Relaxed structures: Pt2Al3 with Au on 1 of 8 Pt sites

The cell and atoms relaxed within their starting symmetry. The learned potential PET-MAD chose the sites of any additives.

The crystal (Al12AuPt7), relaxed in r2SCAN:
{"group": "Cm", "cell": {"a": 10.378, "b": 8.464, "c": 8.981, "beta": 125.29}, "sites": [["Al", "2a", 0.1554, 0.5, 0.6638], ["Al", "2a", 0.1634, 0, 0.6678], ["Al", "2a", 0.338, 0.5, 0.3211], ["Al", "2a", 0.3428, 0, 0.3333], ["Al", "2a", 0.4942, 0.5, 0.0041], ["Al", "2a", 0.4984, 0, 0.9999], ["Al", "4b", 0.0977, 0.2591, 0.8393], ["Al", "4b", 0.2429, 0.2471, 0.498], ["Al", "4b", 0.4081, 0.2473, 0.1676], ["Au", "2a", 0.4222, 0.5, 0.6672], ["Pt", "2a", 0.0833, 0, 0.3335], ["Pt", "2a", 0.086, 0.5, 0.3346], ["Pt", "2a", 0.417, 0, 0.6664], ["Pt", "4b", 0.1665, 0.2496, 0.1666], ["Pt", "4b", 0.3346, 0.2511, 0.8326]]}
